Relaxed structures: F-43m AlP(110) on I-42d CaGeN2(110)

4 cells of AlP(110) on 3 of CaGeN2(110), with [1-10] along [1-10]; the film is strained by −0.5% and −3.0% in the plane and +1.5% along its normal. The learned potential PET-MAD placed the film on the substrate, for up to three pairs of terminations. DFT then relaxed up to 6 Å on each side of the interface, with the rest of the substrate held and the rest of the film rigid, and the same atoms of each slab alone.

The interface (40 Al, 30 Ca, 30 Ge, 60 N and 40 P atoms), relaxed in r2SCAN+rVV10:
200
Lattice="-5.6585 5.2024 0 -4.3451 -10.4047 0 0 0 50.4" pbc="T T F"
N -5.556 -5.267 6.51
N -5.994 -0.065 6.51
N -0.773 -0.065 6.51
Ca -4.687 -7.963 6.636
Ca -5.125 -2.761 6.636
Ca -5.562 2.442 6.636
Ge -7.168 -5.051 7.146
Ge -7.606 0.151 7.146
Ge -2.385 0.151 7.146
N -8.142 -3.507 7.24
N -2.921 -3.507 7.24
N -3.359 1.696 7.24
N -7.731 -6.071 8.541
N -8.168 -0.868 8.541
N -2.948 -0.868 8.541
Ca -9.875 -5.144 8.737
Ca -4.654 -5.144 8.737
Ca -5.092 0.058 8.737
Ge -7.623 -2.608 8.799
Ge -2.403 -2.608 8.799
Ge -2.841 2.594 8.799
N -5.388 -8.238 9.035
N -5.826 -3.035 9.035
N -6.264 2.167 9.035
N -8.441 -3.062 10.399
N -3.22 -3.062 10.399
N -3.658 2.141 10.399
Ge -4.565 -7.796 10.669
Ca -7.34 -5.18 10.722
Ge -5.003 -2.594 10.669
Ca -7.777 0.023 10.722
Ca -2.557 0.023 10.722
Ge -5.441 2.609 10.669
N -5.146 -6.057 10.981
N -5.584 -0.855 10.981
N -0.363 -0.855 10.981
N -4.938 -8.66 12.292
N -5.376 -3.457 12.292
N -5.814 1.745 12.292
Ge -4.783 -5.202 12.596
Ca -7.612 -2.601 12.596
Ca -2.392 -2.601 12.596
Ge -5.221 0 12.596
Ge 0 0 12.596
Ca -2.829 2.601 12.596
N -8.215 -5.647 12.9
N -2.994 -5.647 12.9
N -3.432 -0.444 12.9
N -5.605 -5.647 14.214
N -6.043 -0.444 14.214
N -0.822 -0.444 14.214
Ca -4.564 -7.804 14.518
Ge -7.393 -5.202 14.518
Ge -2.173 -5.202 14.518
Ca -5.002 -2.601 14.518
Ge -2.61 0 14.518
Ca -5.44 2.601 14.518
N -7.986 -3.457 14.822
N -2.765 -3.457 14.822
N -3.203 1.745 14.822
N -7.767 -6.059 16.135
N -2.546 -6.059 16.135
N -2.984 -0.856 16.135
Ca -4.783 -5.202 16.439
Ge -7.612 -2.601 16.439
Ge -2.392 -2.601 16.439
Ca -5.221 0 16.439
Ca 0 0 16.439
Ge -2.829 2.601 16.439
N -5.386 -8.248 16.744
N -5.824 -3.046 16.744
N -6.261 2.157 16.744
N -8.434 -3.046 18.057
N -3.213 -3.046 18.057
N -3.651 2.157 18.057
Ge -4.564 -7.804 18.361
Ca -7.393 -5.202 18.361
Ca -2.173 -5.202 18.361
Ge -5.002 -2.601 18.361
Ca -2.61 0 18.361
Ge -5.44 2.601 18.361
N -5.157 -6.059 18.665
N -5.595 -0.856 18.665
N -0.374 -0.856 18.665
N -5.53 -3.507 19.895
N -4.848 -8.673 20.044
N -5.79 1.79 19.958
Ca -2.211 -2.436 20.207
Ge -5.207 0.082 20.218
Ca -7.063 -7.776 20.32
Ge -4.813 -5.191 20.26
Ca -7.825 -2.785 20.335
Ge -5.678 5.145 20.359
N -3.025 -5.702 20.469
N -3.425 -0.361 20.627
N -8.261 -5.766 20.69
N -5.657 -5.689 21.845
Ca -4.866 -2.276 21.837
N -5.987 -0.188 21.874
N -0.912 -0.644 21.953
Ge -7.815 -0.015 22.018
N -2.86 -3.466 22.228
Ge -7.387 -5.295 22.305
Ge -2.625 0.053 22.277
Ca -5.347 2.345 22.285
Ca -4.523 -7.621 22.375
N -8.253 -3.714 22.61
N -3.034 1.818 22.595
N -2.661 -6.175 23.476
Ge -2.304 -2.579 23.677
Ca -4.594 -4.765 23.82
N -5.678 -2.711 23.808
Ge -7.459 -2.587 23.869
N -3.11 -0.956 23.916
Ca -9.851 -5.014 24.093
N -7.564 -6.049 24.162
Ge -7.009 -7.865 24.294
Ca -5.71 -0.449 24.311
N -6.566 1.813 24.356
N -5.245 -8.158 24.555
Al -3.035 -0.659 25.882
Al -7.139 -5.181 25.959
Al -4.522 -7.58 26.147
P -7.909 -2.941 26.117
P -3.872 1.513 26.071
Al -6.185 2.068 26.143
P -4.871 -5.32 26.376
P -0.853 -0.924 26.372
P -4.312 -1.81 27.719
P -7.152 0.676 27.849
Al -6.694 -1.676 27.858
Al -3.834 -4.121 28.003
P -7.947 -5.853 28.124
Al -3.092 2.296 28.222
P -5.152 -8.406 28.259
Al -0.215 -0.225 28.42
P -7.501 -2.516 29.948
Al -3.546 -1.002 29.917
P -4.664 -5.055 30.017
Al -6.996 -4.824 30.011
Al -6.351 1.567 29.953
Al -4.176 -7.348 30.064
P -1.236 -1.362 30.137
P -4.042 1.275 30.071
P -5.105 -8.403 31.98
P -7.935 -5.802 31.98
Al -3.841 -4.188 31.981
P -4.347 -1.9 31.98
Al -6.67 -1.587 31.981
Al -0.253 -0.286 31.981
P -7.177 0.701 31.98
Al -3.083 2.315 31.981
Al -4.22 -7.439 33.941
P -4.726 -5.152 33.94
Al -7.049 -4.838 33.941
P -7.556 -2.551 33.94
P -1.139 -1.25 33.94
Al -3.462 -0.936 33.941
P -3.968 1.351 33.94
Al -6.291 1.665 33.941
P -5.105 -8.403 35.901
P -7.935 -5.802 35.901
Al -3.841 -4.188 35.901
P -4.347 -1.9 35.901
Al -6.67 -1.587 35.901
Al -0.253 -0.286 35.901
P -7.177 0.701 35.901
Al -3.083 2.315 35.901
Al -4.22 -7.439 37.861
P -4.726 -5.152 37.861
Al -7.049 -4.838 37.861
P -7.556 -2.551 37.861
P -1.139 -1.25 37.861
Al -3.462 -0.936 37.861
P -3.968 1.351 37.861
Al -6.291 1.665 37.861
P -5.088 -8.384 39.837
P -7.917 -5.782 39.837
Al -3.828 -4.174 39.793
P -4.33 -1.881 39.837
Al -6.657 -1.573 39.793
Al -0.241 -0.273 39.793
P -7.159 0.72 39.837
Al -3.07 2.329 39.793
P -4.726 -5.152 41.75
P -7.555 -2.55 41.75
P -1.138 -1.25 41.75
P -3.968 1.351 41.75
Al -4.222 -7.444 41.86
Al -7.051 -4.843 41.86
Al -3.464 -0.941 41.86
Al -6.293 1.66 41.86
Al -7.156 -7.789 43.311
Al -9.986 -5.187 43.311
Al -3.569 -3.887 43.311
Al -6.398 -1.286 43.311
P -4.998 -8.281 43.927
P -7.827 -5.68 43.927
P -4.24 -1.779 43.927
P -7.069 0.823 43.927

The strained slab of F-43m AlP(110) alone (40 Al and 40 P atoms), relaxed in r2SCAN+rVV10:
80
Lattice="-5.6585 5.2024 0 -4.3451 -10.4047 0 0 0 32" pbc="T T F"
P -4.6 -5.013 6.969
P -7.429 -2.412 6.969
P -1.012 -1.111 6.969
P -3.841 1.49 6.969
Al -3.937 -7.132 7.584
Al -6.766 -4.53 7.584
Al -3.179 -0.628 7.584
Al -6.008 1.973 7.584
Al -3.833 -4.18 9.043
Al -6.662 -1.579 9.043
Al -0.245 -0.278 9.043
Al -3.075 2.323 9.043
P -5.09 -8.388 9.156
P -7.92 -5.787 9.157
P -4.332 -1.885 9.156
P -7.162 0.717 9.156
Al -4.193 -7.412 11.119
P -4.69 -5.114 11.071
Al -7.022 -4.811 11.119
P -7.519 -2.513 11.071
P -1.103 -1.212 11.071
Al -3.435 -0.909 11.119
P -3.932 1.389 11.071
Al -6.264 1.692 11.119
P -5.089 -8.387 13.058
P -7.918 -5.786 13.058
Al -3.824 -4.171 13.059
P -4.331 -1.884 13.058
Al -6.654 -1.57 13.059
Al -0.237 -0.27 13.059
P -7.16 0.717 13.058
Al -3.067 2.332 13.059
Al -4.203 -7.423 15.019
P -4.71 -5.135 15.018
Al -7.033 -4.822 15.019
P -7.539 -2.534 15.018
P -1.123 -1.234 15.018
Al -3.446 -0.92 15.019
P -3.952 1.368 15.018
Al -6.275 1.681 15.019
P -5.089 -8.387 16.979
P -7.918 -5.786 16.979
Al -3.824 -4.171 16.979
P -4.331 -1.884 16.979
Al -6.654 -1.57 16.979
Al -0.237 -0.27 16.979
P -7.16 0.717 16.979
Al -3.067 2.332 16.979
Al -4.203 -7.423 18.939
P -4.71 -5.135 18.939
Al -7.033 -4.822 18.939
P -7.539 -2.534 18.939
P -1.123 -1.234 18.939
Al -3.446 -0.92 18.939
P -3.952 1.368 18.939
Al -6.275 1.681 18.939
P -5.072 -8.367 20.916
P -7.901 -5.766 20.916
Al -3.812 -4.158 20.872
P -4.314 -1.864 20.916
Al -6.641 -1.557 20.872
Al -0.224 -0.256 20.872
P -7.143 0.737 20.916
Al -3.054 2.345 20.872
P -4.709 -5.135 22.828
P -7.539 -2.534 22.828
P -1.122 -1.233 22.828
P -3.951 1.368 22.828
Al -4.205 -7.428 22.938
Al -7.035 -4.826 22.938
Al -3.448 -0.925 22.938
Al -6.277 1.677 22.938
Al -7.14 -7.772 24.389
Al -9.969 -5.171 24.389
Al -3.553 -3.87 24.389
Al -6.382 -1.269 24.389
P -4.981 -8.265 25.005
P -7.811 -5.664 25.005
P -4.223 -1.762 25.005
P -7.053 0.839 25.005
